Relaxed structures from a DFT study of these cases:
- a 2-atom In cluster on bare α-Al2O3(0001)
- a single In adatom on bare α-Al2O3(0001)
- a 3-atom In cluster on bare α-Al2O3(0001)
- a 4-atom In cluster on bare α-Al2O3(0001)
- a 5-atom In cluster on bare α-Al2O3(0001)
- a 6-atom In cluster on bare α-Al2O3(0001)

They can include metastable forms and reference structures, such as a clean host or a free molecule. Learned potentials proposed many of the starting structures, and made any amorphous part.

A slab (Al56In3O84, net moment 1 μB), relaxed in PBEsol with the first 35 atoms held:
143
Lattice="12.5758 0 0 -6.2879 10.891 0 0 0 25.3" pbc="T T F"
Al 0.001 0 2
Al 8.085 1.556 2
Al 3.594 3.112 2
Al -0.897 4.668 2
Al 7.187 6.224 2
Al 2.696 7.78 2
Al -1.796 9.336 2
O 11.002 0.59 2.137
O 1.299 1.069 2.137
O 3.871 1.453 2.137
O 6.511 2.146 2.137
O 9.383 2.625 2.137
O -0.621 3.009 2.137
O 2.019 3.702 2.137
O 4.892 4.181 2.137
O 7.464 4.565 2.137
O -2.472 5.258 2.137
O 0.401 5.737 2.137
O 2.972 6.121 2.137
O 5.612 6.814 2.137
O -4.091 7.293 2.137
O -1.519 7.677 2.137
O 1.121 8.369 2.137
O 3.994 8.848 2.137
O 6.565 9.233 2.137
O -3.37 9.925 2.137
O -0.498 10.404 2.137
O 2.074 10.789 2.137
Al 5.39 1.038 3.002
Al 0.899 2.593 3.002
Al 8.984 4.149 3.002
Al 4.492 5.705 3.002
Al 0.001 7.261 3.002
Al -4.49 8.817 3.002
Al 3.594 10.373 3.002
Al 2.688 0.523 3.296
Al 10.782 2.071 3.298
Al 6.29 3.635 3.296
Al 1.799 5.184 3.296
Al -2.701 6.74 3.296
Al 5.392 8.3 3.3
Al 0.908 9.854 3.29
O 4.275 0.066 4.288
O 6.785 0.567 4.284
O 9.601 0.929 4.278
O -0.201 1.629 4.283
O 2.316 2.122 4.304
O 5.098 2.492 4.295
O 7.85 3.16 4.308
O 10.373 3.663 4.287
O 0.609 4.063 4.309
O 3.374 4.739 4.284
O 5.893 5.224 4.29
O 8.692 5.593 4.29
O -1.114 6.286 4.298
O 1.4 6.792 4.288
O 4.213 7.154 4.283
O 6.98 7.839 4.291
O -3.075 8.327 4.305
O -0.3 8.723 4.301
O 2.468 9.388 4.293
O 4.997 9.89 4.289
O -4.767 10.266 4.289
Al 0.008 0.005 5.194
Al 8.111 1.537 5.192
Al 3.594 3.145 5.207
Al -0.926 4.651 5.205
Al 7.183 6.219 5.197
Al 2.721 7.771 5.199
Al -1.814 9.351 5.206
Al 5.385 1.046 5.518
Al 0.004 7.261 5.514
Al 0.901 2.595 5.617
Al 8.964 4.138 5.615
Al 4.498 5.717 5.614
Al -4.5 8.805 5.613
Al 3.616 10.37 5.639
O 8.351 0.115 6.441
O 11.208 0.501 6.452
O 1.131 0.973 6.498
O 9.171 2.513 6.492
O -0.614 3.234 6.5
O 2.207 3.594 6.506
O 4.7 4.095 6.492
O 7.455 4.763 6.505
O -2.309 5.133 6.489
O 2.984 6.335 6.488
O 5.79 6.712 6.502
O 8.309 7.184 6.506
O 1.236 8.244 6.52
O 3.784 8.731 6.481
O 6.576 9.437 6.493
O -3.182 9.787 6.492
O -0.682 10.356 6.513
O 3.935 1.624 6.552
O 6.6 1.976 6.589
O 0.216 5.724 6.555
O -1.432 7.863 6.581
Al 0.952 9.877 7.425
Al 2.669 0.51 7.54
Al 10.765 2.029 7.522
Al 6.278 3.652 7.549
Al 1.823 5.206 7.538
Al -2.724 6.708 7.55
Al 5.37 8.329 7.528
Al 8.132 1.519 7.83
Al 3.587 3.142 7.825
Al -0.924 4.638 7.819
Al 7.17 6.232 7.789
Al 2.722 7.814 7.827
Al -1.824 9.343 7.835
Al 6.248 10.882 7.791
Al 5.374 1.085 8.196
Al -0.018 7.219 8.184
O 6.928 0.411 8.642
O 9.636 1.069 8.617
O 5.111 2.72 8.647
O 0.625 4.258 8.649
O -1.319 6.184 8.632
O 1.566 6.7 8.621
O -0.244 8.903 8.642
O 2.311 9.373 8.635
O 5.122 9.791 8.615
O -2.184 10.883 8.629
O -0.404 1.524 8.66
O 2.471 2.008 8.661
O 7.68 3.055 8.664
O -2.034 3.527 8.671
O 3.187 4.656 8.692
O 6.07 5.125 8.684
O 8.681 5.794 8.678
O 4.222 7.377 8.687
O 6.768 7.746 8.67
O -2.935 8.221 8.676
O -4.785 10.482 8.666
Al 0.894 2.595 8.817
Al 8.97 4.132 8.849
Al -4.514 8.82 8.832
Al 4.495 5.718 8.862
Al 3.652 10.388 9.386
In 0.817 9.759 10.508
In 3.169 10.17 12.143
In 0.826 10.227 13.875

A slab (Al56In3O84, net moment 1 μB), relaxed in rev-vdW-DF2 with the first 35 atoms held:
143
Lattice="12.5758 0 0 -6.2879 10.891 0 0 0 25.3" pbc="T T F"
Al 0.001 0 2
Al 8.085 1.556 2
Al 3.594 3.112 2
Al -0.897 4.668 2
Al 7.187 6.224 2
Al 2.696 7.78 2
Al -1.796 9.336 2
O 11.002 0.59 2.137
O 1.299 1.069 2.137
O 3.871 1.453 2.137
O 6.511 2.146 2.137
O 9.383 2.625 2.137
O -0.621 3.009 2.137
O 2.019 3.702 2.137
O 4.892 4.181 2.137
O 7.464 4.565 2.137
O -2.472 5.258 2.137
O 0.401 5.737 2.137
O 2.972 6.121 2.137
O 5.612 6.814 2.137
O -4.091 7.293 2.137
O -1.519 7.677 2.137
O 1.121 8.369 2.137
O 3.994 8.848 2.137
O 6.565 9.233 2.137
O -3.37 9.925 2.137
O -0.498 10.404 2.137
O 2.074 10.789 2.137
Al 5.39 1.038 3.002
Al 0.899 2.593 3.002
Al 8.984 4.149 3.002
Al 4.492 5.705 3.002
Al 0.001 7.261 3.002
Al -4.49 8.817 3.002
Al 3.594 10.373 3.002
Al 2.689 0.523 3.304
Al 10.782 2.071 3.305
Al 6.29 3.635 3.305
Al 1.798 5.184 3.304
Al -2.701 6.74 3.304
Al 5.392 8.3 3.307
Al 0.907 9.854 3.299
O 4.274 0.066 4.299
O 6.787 0.566 4.296
O 9.601 0.93 4.287
O -0.203 1.627 4.293
O 2.316 2.121 4.313
O 5.099 2.492 4.306
O 7.85 3.161 4.316
O 10.375 3.663 4.296
O 0.609 4.063 4.318
O 3.374 4.738 4.293
O 5.894 5.225 4.298
O 8.692 5.595 4.299
O -1.115 6.286 4.308
O 1.399 6.79 4.299
O 4.212 7.156 4.293
O 6.979 7.839 4.299
O -3.074 8.327 4.314
O -0.299 8.722 4.311
O 2.468 9.388 4.303
O 4.998 9.89 4.298
O -4.767 10.267 4.297
Al 0.008 0.003 5.203
Al 8.11 1.538 5.203
Al 3.594 3.144 5.216
Al -0.926 4.651 5.215
Al 7.183 6.219 5.207
Al 2.719 7.771 5.21
Al -1.813 9.35 5.216
Al 5.386 1.046 5.544
Al 0.003 7.26 5.539
Al 0.901 2.595 5.634
Al 8.964 4.138 5.633
Al 4.498 5.717 5.632
Al -4.499 8.805 5.63
Al 3.615 10.37 5.651
O 8.352 0.113 6.461
O 11.206 0.501 6.471
O 1.132 0.971 6.513
O 9.175 2.513 6.508
O -0.618 3.23 6.517
O 2.207 3.598 6.521
O 4.702 4.092 6.508
O 7.451 4.764 6.521
O -2.308 5.135 6.505
O 2.981 6.334 6.505
O 5.791 6.717 6.518
O 8.311 7.182 6.521
O 1.243 8.248 6.537
O 3.788 8.732 6.501
O 6.575 9.436 6.507
O -3.182 9.792 6.509
O -0.679 10.349 6.53
O 3.928 1.626 6.571
O 6.606 1.984 6.606
O 0.218 5.716 6.575
O -1.443 7.86 6.597
Al 0.953 9.875 7.446
Al 10.765 2.03 7.538
Al 5.374 8.329 7.543
Al 2.667 0.51 7.552
Al 6.279 3.654 7.561
Al 1.823 5.204 7.551
Al -2.726 6.706 7.561
Al 8.135 1.524 7.849
Al 3.584 3.143 7.841
Al -0.925 4.633 7.836
Al 7.169 6.232 7.809
Al 2.724 7.814 7.847
Al -1.827 9.34 7.848
Al 6.251 10.882 7.809
Al 5.375 1.085 8.281
Al -0.02 7.215 8.266
O 9.636 1.07 8.642
O 5.126 9.791 8.638
O 6.935 0.414 8.673
O -0.398 1.524 8.686
O 2.466 2.011 8.686
O 5.107 2.728 8.677
O 7.685 3.059 8.692
O -2.039 3.529 8.699
O 0.623 4.251 8.677
O 3.191 4.658 8.715
O 6.065 5.13 8.708
O 8.679 5.788 8.701
O -1.325 6.175 8.663
O 1.572 6.698 8.652
O 4.223 7.371 8.712
O 6.777 7.748 8.697
O -2.938 8.223 8.702
O -0.25 8.904 8.67
O 2.314 9.37 8.669
O -4.785 10.476 8.691
O -2.188 10.877 8.66
Al 0.893 2.595 8.904
Al 8.971 4.132 8.934
Al 4.494 5.718 8.945
Al -4.512 8.82 8.917
Al 3.658 10.389 9.406
In 0.813 9.746 10.582
In 3.254 10.175 12.204
In 0.914 10.419 14.032

A slab (Al56In4O84), relaxed in r2SCAN+rVV10 with the first 35 atoms held:
144
Lattice="12.5758 0 0 -6.2879 10.891 0 0 0 25.3" pbc="T T F"
Al 0.001 0 2
Al 8.085 1.556 2
Al 3.594 3.112 2
Al -0.897 4.668 2
Al 7.187 6.224 2
Al 2.696 7.78 2
Al -1.796 9.336 2
O 11.002 0.59 2.137
O 1.299 1.069 2.137
O 3.871 1.453 2.137
O 6.511 2.146 2.137
O 9.383 2.625 2.137
O -0.621 3.009 2.137
O 2.019 3.702 2.137
O 4.892 4.181 2.137
O 7.464 4.565 2.137
O -2.472 5.258 2.137
O 0.401 5.737 2.137
O 2.972 6.121 2.137
O 5.612 6.814 2.137
O -4.091 7.293 2.137
O -1.519 7.677 2.137
O 1.121 8.369 2.137
O 3.994 8.848 2.137
O 6.565 9.233 2.137
O -3.37 9.925 2.137
O -0.498 10.404 2.137
O 2.074 10.789 2.137
Al 5.39 1.038 3.002
Al 0.899 2.593 3.002
Al 8.984 4.149 3.002
Al 4.492 5.705 3.002
Al 0.001 7.261 3.002
Al -4.49 8.817 3.002
Al 3.594 10.373 3.002
Al 2.695 0.523 3.288
Al 10.78 2.067 3.286
Al 6.281 3.627 3.287
Al 1.807 5.18 3.289
Al -2.696 6.749 3.272
Al 5.39 8.301 3.285
Al 0.901 9.859 3.285
O 4.273 0.07 4.265
O 6.789 0.551 4.274
O 9.58 0.944 4.3
O -0.22 1.629 4.284
O 2.294 2.13 4.285
O 5.107 2.486 4.277
O 7.878 3.169 4.283
O 10.386 3.673 4.28
O 0.614 4.066 4.302
O 3.387 4.726 4.285
O 5.917 5.218 4.295
O 8.694 5.596 4.274
O -1.113 6.266 4.293
O 1.399 6.786 4.288
O 4.219 7.152 4.276
O 6.976 7.854 4.263
O -3.076 8.334 4.278
O -0.294 8.701 4.27
O 2.465 9.383 4.301
O 4.981 9.905 4.278
O -4.781 10.274 4.282
Al 12.565 0.009 5.181
Al 8.049 1.54 5.201
Al 3.607 3.107 5.198
Al -0.899 4.644 5.198
Al 7.186 6.258 5.155
Al 2.73 7.754 5.189
Al -1.799 9.367 5.157
Al 8.977 4.137 5.497
Al 0.003 7.262 5.496
Al 5.382 1.04 5.631
Al 0.922 2.601 5.604
Al 4.509 5.68 5.634
Al -4.501 8.84 5.611
Al 3.58 10.377 5.6
O 5.835 6.699 6.446
O 8.294 7.182 6.425
O -3.17 9.803 6.443
O -0.689 10.283 6.443
O 8.36 0.114 6.495
O 11.167 0.484 6.489
O 1.113 0.976 6.477
O 3.857 1.66 6.467
O 6.699 2.029 6.462
O 9.21 2.613 6.548
O -0.59 3.246 6.482
O 2.202 3.603 6.516
O 4.727 4.051 6.478
O -2.341 5.124 6.494
O 2.984 6.331 6.454
O -1.474 7.837 6.487
O 3.79 8.748 6.476
O 6.547 9.443 6.454
O 7.576 4.727 6.567
O 0.19 5.73 6.582
O 1.202 8.208 6.562
Al -2.738 6.77 7.36
Al 2.701 0.507 7.471
Al 10.794 2.06 7.524
Al 6.255 3.585 7.549
Al 5.411 8.286 7.47
Al 0.856 9.882 7.539
Al 1.893 5.176 7.565
Al -1.813 9.354 7.734
Al 8.026 1.53 7.821
Al 3.632 3.096 7.804
Al -0.872 4.643 7.82
Al 7.174 6.244 7.751
Al 2.741 7.754 7.797
Al -6.264 10.86 7.765
Al 8.954 4.104 8.143
Al 0.063 7.262 8.135
O 6.9 0.442 8.65
O 9.594 1.126 8.625
O -0.383 1.508 8.633
O 7.675 3.075 8.624
O -2.041 3.574 8.6
O 6.059 5.129 8.584
O 8.749 5.793 8.601
O -1.297 6.24 8.616
O 1.598 6.658 8.618
O 4.268 7.319 8.576
O 6.84 7.772 8.635
O -2.976 8.215 8.56
O -0.318 8.881 8.599
O 2.299 9.298 8.618
O 5.172 9.766 8.637
O -4.744 10.434 8.581
O -2.182 10.863 8.595
O 2.488 1.986 8.652
O 5.122 2.626 8.654
O 0.649 4.235 8.659
O 3.283 4.644 8.669
Al 0.917 2.574 8.806
Al 3.595 10.364 8.783
Al 5.374 1.018 9.235
Al 4.544 5.715 9.185
Al -4.482 8.87 9.285
In -2.607 6.741 10.386
In 6.26 7.028 10.98
In -2.28 10.428 11.105
In -4.04 8.4 12.398

A slab (Al56In4O84), relaxed in r2SCAN+rVV10 with the first 35 atoms held:
144
Lattice="12.5758 0 0 -6.2879 10.891 0 0 0 25.3" pbc="T T F"
Al 0.001 0 2
Al 8.085 1.556 2
Al 3.594 3.112 2
Al -0.897 4.668 2
Al 7.187 6.224 2
Al 2.696 7.78 2
Al -1.796 9.336 2
O 11.002 0.59 2.137
O 1.299 1.069 2.137
O 3.871 1.453 2.137
O 6.511 2.146 2.137
O 9.383 2.625 2.137
O -0.621 3.009 2.137
O 2.019 3.702 2.137
O 4.892 4.181 2.137
O 7.464 4.565 2.137
O -2.472 5.258 2.137
O 0.401 5.737 2.137
O 2.972 6.121 2.137
O 5.612 6.814 2.137
O -4.091 7.293 2.137
O -1.519 7.677 2.137
O 1.121 8.369 2.137
O 3.994 8.848 2.137
O 6.565 9.233 2.137
O -3.37 9.925 2.137
O -0.498 10.404 2.137
O 2.074 10.789 2.137
Al 5.39 1.038 3.002
Al 0.899 2.593 3.002
Al 8.984 4.149 3.002
Al 4.492 5.705 3.002
Al 0.001 7.261 3.002
Al -4.49 8.817 3.002
Al 3.594 10.373 3.002
Al 2.691 0.526 3.273
Al 10.782 2.078 3.284
Al 6.291 3.636 3.283
Al 1.796 5.189 3.286
Al -2.694 6.734 3.282
Al 5.384 8.294 3.286
Al 0.906 9.847 3.284
O 4.278 0.044 4.29
O 6.795 0.563 4.292
O 9.61 0.926 4.28
O -0.213 1.625 4.269
O 2.316 2.11 4.279
O 5.096 2.477 4.271
O 7.855 3.157 4.303
O 10.368 3.679 4.276
O 0.609 4.049 4.277
O 3.375 4.739 4.266
O 5.89 5.221 4.272
O 8.681 5.611 4.294
O -1.117 6.297 4.279
O 1.395 6.796 4.278
O 4.206 7.16 4.279
O 6.979 7.84 4.283
O -3.09 8.342 4.278
O -0.285 8.733 4.294
O 2.492 9.396 4.285
O 5.019 9.887 4.302
O -4.782 10.262 4.278
Al 0.003 0.033 5.179
Al 8.124 1.534 5.193
Al 3.59 3.147 5.164
Al -0.908 4.675 5.18
Al 7.154 6.208 5.197
Al 2.701 7.772 5.192
Al -1.797 9.31 5.19
Al 5.391 1.04 5.49
Al -4.497 8.806 5.501
Al 0.887 2.617 5.615
Al 8.973 4.153 5.603
Al 4.484 5.708 5.631
Al 0.018 7.261 5.598
Al 3.616 10.35 5.606
O 1.111 0.956 6.423
O -0.645 3.23 6.439
O 2.221 3.575 6.447
O 4.698 4.059 6.441
O 8.39 0.102 6.472
O 11.208 0.459 6.478
O 3.928 1.613 6.5
O 9.177 2.518 6.486
O 7.463 4.782 6.485
O -2.307 5.16 6.478
O 0.214 5.644 6.471
O 2.957 6.333 6.461
O 5.801 6.703 6.453
O 8.309 7.277 6.54
O -1.493 7.915 6.472
O 1.301 8.269 6.493
O 3.83 8.738 6.497
O -3.235 9.796 6.491
O 6.587 1.984 6.569
O 6.682 9.397 6.591
O -0.703 10.39 6.564
Al 2.651 0.555 7.36
Al 10.824 2.083 7.498
Al 6.24 3.673 7.533
Al 1.799 5.166 7.492
Al -2.684 6.728 7.517
Al 0.956 9.835 7.532
Al 5.367 8.241 7.554
Al 0.005 0.045 7.806
Al 8.123 1.55 7.805
Al 3.563 3.144 7.756
Al -0.875 4.646 7.759
Al 7.135 6.2 7.811
Al 2.724 7.731 7.785
Al -1.781 9.308 7.805
Al 5.453 1.056 8.115
Al -4.527 8.781 8.158
O 4.108 0.017 8.601
O 6.981 0.432 8.601
O 9.644 1.126 8.637
O -0.344 1.58 8.591
O 2.41 1.991 8.578
O 5.069 2.668 8.614
O 7.681 3.086 8.624
O -2.024 3.563 8.623
O 0.638 4.214 8.574
O 3.212 4.656 8.6
O 6.003 5.12 8.621
O 8.695 5.797 8.621
O -1.29 6.182 8.628
O 1.575 6.655 8.643
O 4.218 7.298 8.648
O 6.779 7.737 8.625
O -2.944 8.243 8.594
O -0.263 8.9 8.645
O 2.334 9.277 8.648
O 5.188 9.79 8.642
O -4.703 10.47 8.618
Al 8.98 4.149 8.806
Al 0.009 7.241 8.815
Al 3.616 10.359 8.843
Al 0.863 2.647 9.294
Al 4.487 5.691 9.257
In 2.867 0.521 10.36
In 3.726 3.986 11.203
In 1.36 2.316 12.061
In 3.663 1.332 13.556

A slab (Al56In4O84), relaxed in r2SCAN+rVV10 with the first 35 atoms held:
144
Lattice="12.5758 0 0 -6.2879 10.891 0 0 0 25.3" pbc="T T F"
Al 0.001 0 2
Al 8.085 1.556 2
Al 3.594 3.112 2
Al -0.897 4.668 2
Al 7.187 6.224 2
Al 2.696 7.78 2
Al -1.796 9.336 2
O 11.002 0.59 2.137
O 1.299 1.069 2.137
O 3.871 1.453 2.137
O 6.511 2.146 2.137
O 9.383 2.625 2.137
O -0.621 3.009 2.137
O 2.019 3.702 2.137
O 4.892 4.181 2.137
O 7.464 4.565 2.137
O -2.472 5.258 2.137
O 0.401 5.737 2.137
O 2.972 6.121 2.137
O 5.612 6.814 2.137
O -4.091 7.293 2.137
O -1.519 7.677 2.137
O 1.121 8.369 2.137
O 3.994 8.848 2.137
O 6.565 9.233 2.137
O -3.37 9.925 2.137
O -0.498 10.404 2.137
O 2.074 10.789 2.137
Al 5.39 1.038 3.002
Al 0.899 2.593 3.002
Al 8.984 4.149 3.002
Al 4.492 5.705 3.002
Al 0.001 7.261 3.002
Al -4.49 8.817 3.002
Al 3.594 10.373 3.002
Al 2.694 0.521 3.29
Al 10.781 2.066 3.285
Al 6.282 3.63 3.284
Al 1.807 5.181 3.288
Al -2.697 6.751 3.275
Al 5.39 8.301 3.286
Al 0.901 9.856 3.285
O 4.274 0.068 4.276
O 6.786 0.551 4.276
O 9.58 0.946 4.299
O -0.217 1.629 4.283
O 2.3 2.127 4.287
O 5.106 2.484 4.278
O 7.875 3.164 4.285
O 10.385 3.672 4.28
O 0.614 4.065 4.3
O 3.388 4.727 4.279
O 5.918 5.217 4.29
O 8.693 5.595 4.272
O -1.115 6.267 4.296
O 1.396 6.787 4.285
O 4.216 7.153 4.273
O 6.977 7.855 4.261
O -3.074 8.336 4.285
O -0.298 8.705 4.28
O 2.465 9.386 4.298
O 4.983 9.907 4.276
O -4.776 10.274 4.284
Al 12.569 0.006 5.184
Al 8.051 1.534 5.196
Al 3.608 3.113 5.194
Al -0.897 4.643 5.196
Al 7.184 6.26 5.155
Al 2.726 7.758 5.19
Al -1.802 9.364 5.185
Al 8.978 4.139 5.488
Al 0.001 7.262 5.499
Al 5.377 1.038 5.603
Al 0.923 2.596 5.606
Al 4.507 5.691 5.633
Al -4.501 8.841 5.62
Al 3.59 10.373 5.602
O 2.977 6.332 6.446
O 5.836 6.698 6.437
O 8.298 7.181 6.423
O 8.363 0.117 6.489
O 11.171 0.49 6.485
O 1.117 0.974 6.478
O 3.875 1.653 6.492
O 6.686 2.019 6.475
O 9.208 2.612 6.549
O -0.591 3.245 6.478
O 2.206 3.607 6.502
O 4.727 4.053 6.465
O -2.345 5.119 6.494
O -1.477 7.837 6.503
O 1.21 8.212 6.544
O 3.792 8.747 6.473
O 6.545 9.446 6.45
O -3.167 9.795 6.473
O -0.692 10.304 6.473
O 7.575 4.722 6.556
O 0.186 5.727 6.581
Al -2.745 6.77 7.365
Al 2.687 0.501 7.501
Al 10.808 2.055 7.525
Al 6.261 3.62 7.53
Al 5.416 8.279 7.495
Al 0.874 9.856 7.517
Al 1.889 5.183 7.56
Al 8.059 1.532 7.809
Al 3.611 3.129 7.789
Al -0.871 4.636 7.815
Al 7.166 6.26 7.755
Al 2.751 7.747 7.797
Al -1.836 9.337 7.801
Al -6.261 10.856 7.767
Al 8.956 4.096 8.113
Al 0.054 7.258 8.152
O 9.606 1.119 8.626
O -0.377 1.51 8.635
O 2.49 2.001 8.641
O 7.673 3.073 8.611
O -2.043 3.57 8.597
O 6.054 5.136 8.572
O 8.747 5.778 8.583
O -1.302 6.227 8.619
O 1.592 6.661 8.612
O 4.265 7.313 8.576
O 6.836 7.772 8.621
O -2.987 8.193 8.619
O -0.303 8.882 8.59
O 2.304 9.295 8.61
O 5.173 9.771 8.635
O -4.75 10.429 8.587
O 6.943 0.428 8.659
O 5.112 2.677 8.659
O 0.648 4.231 8.656
O 3.277 4.66 8.652
O -2.205 10.85 8.66
Al 5.374 1.024 8.848
Al 0.92 2.573 8.838
Al 3.6 10.356 8.802
Al 4.535 5.721 9.237
Al -4.529 8.865 9.317
In -2.644 6.631 10.368
In 6.307 6.443 11.166
In -4.187 8.39 12.097
In 8.926 5.882 13.501

A slab (Al56In4O84), relaxed in PBEsol with the first 35 atoms held:
144
Lattice="12.5758 0 0 -6.2879 10.891 0 0 0 25.3" pbc="T T F"
Al 0.001 0 2
Al 8.085 1.556 2
Al 3.594 3.112 2
Al -0.897 4.668 2
Al 7.187 6.224 2
Al 2.696 7.78 2
Al -1.796 9.336 2
O 11.002 0.59 2.137
O 1.299 1.069 2.137
O 3.871 1.453 2.137
O 6.511 2.146 2.137
O 9.383 2.625 2.137
O -0.621 3.009 2.137
O 2.019 3.702 2.137
O 4.892 4.181 2.137
O 7.464 4.565 2.137
O -2.472 5.258 2.137
O 0.401 5.737 2.137
O 2.972 6.121 2.137
O 5.612 6.814 2.137
O -4.091 7.293 2.137
O -1.519 7.677 2.137
O 1.121 8.369 2.137
O 3.994 8.848 2.137
O 6.565 9.233 2.137
O -3.37 9.925 2.137
O -0.498 10.404 2.137
O 2.074 10.789 2.137
Al 5.39 1.038 3.002
Al 0.899 2.593 3.002
Al 8.984 4.149 3.002
Al 4.492 5.705 3.002
Al 0.001 7.261 3.002
Al -4.49 8.817 3.002
Al 3.594 10.373 3.002
Al 2.695 0.523 3.3
Al 10.78 2.067 3.297
Al 6.281 3.627 3.299
Al 1.807 5.18 3.3
Al -2.696 6.749 3.285
Al 5.39 8.301 3.297
Al 0.901 9.859 3.296
O 4.273 0.072 4.274
O 6.79 0.55 4.284
O 9.582 0.945 4.309
O -0.221 1.63 4.294
O 2.294 2.128 4.294
O 5.109 2.487 4.286
O 7.877 3.17 4.291
O 10.386 3.672 4.29
O 0.616 4.066 4.312
O 3.385 4.727 4.296
O 5.915 5.216 4.305
O 8.696 5.596 4.282
O -1.116 6.267 4.302
O 1.398 6.784 4.296
O 4.219 7.153 4.286
O 6.975 7.855 4.272
O -3.077 8.332 4.288
O -0.292 8.701 4.278
O 2.464 9.384 4.31
O 4.98 9.903 4.287
O -4.779 10.275 4.291
Al 12.565 0.006 5.194
Al 8.052 1.542 5.214
Al 3.609 3.106 5.211
Al -0.898 4.645 5.213
Al 7.187 6.256 5.169
Al 2.726 7.754 5.201
Al -1.798 9.367 5.168
Al 8.976 4.138 5.509
Al 0.002 7.262 5.509
Al 5.383 1.04 5.645
Al 0.922 2.6 5.614
Al 4.508 5.682 5.649
Al -4.499 8.838 5.626
Al 3.58 10.376 5.61
O 8.294 7.181 6.445
O 8.362 0.111 6.516
O 11.164 0.482 6.509
O 1.114 0.978 6.5
O 3.857 1.661 6.484
O 6.701 2.03 6.48
O -0.589 3.241 6.503
O 2.198 3.602 6.538
O 4.727 4.05 6.499
O -2.342 5.122 6.516
O 2.98 6.331 6.473
O 5.834 6.702 6.466
O -1.473 7.836 6.509
O 3.791 8.75 6.498
O 6.547 9.444 6.47
O -3.168 9.805 6.46
O -0.686 10.281 6.46
O 9.21 2.611 6.562
O 7.571 4.728 6.584
O 0.189 5.728 6.599
O 1.204 8.211 6.576
Al -2.738 6.769 7.396
Al 2.703 0.507 7.494
Al 10.793 2.06 7.547
Al 5.412 8.285 7.495
Al 6.257 3.585 7.573
Al 1.89 5.177 7.589
Al 0.855 9.883 7.561
Al 8.025 1.533 7.846
Al 3.636 3.095 7.829
Al -0.875 4.645 7.847
Al 7.175 6.247 7.776
Al 2.737 7.752 7.819
Al -1.813 9.353 7.757
Al -6.262 10.857 7.79
Al 8.957 4.105 8.159
Al 0.057 7.263 8.155
O -2.039 3.569 8.635
O 6.063 5.127 8.62
O 8.748 5.795 8.634
O 4.267 7.325 8.611
O -2.976 8.216 8.591
O -0.318 8.886 8.635
O 2.287 9.293 8.649
O -4.741 10.438 8.615
O -2.183 10.864 8.623
O 6.905 0.439 8.684
O 9.593 1.137 8.657
O -0.393 1.502 8.664
O 2.498 1.979 8.683
O 5.127 2.631 8.692
O 7.673 3.078 8.658
O 0.649 4.246 8.692
O 3.277 4.642 8.702
O -1.304 6.24 8.65
O 1.594 6.656 8.653
O 6.84 7.776 8.669
O 5.179 9.758 8.668
Al 3.594 10.364 8.749
Al 0.918 2.573 8.768
Al 4.541 5.716 9.213
Al 5.377 1.016 9.272
Al -4.478 8.874 9.332
In -2.616 6.751 10.437
In 6.27 7.016 10.994
In -2.274 10.393 11.126
In -4.024 8.369 12.465
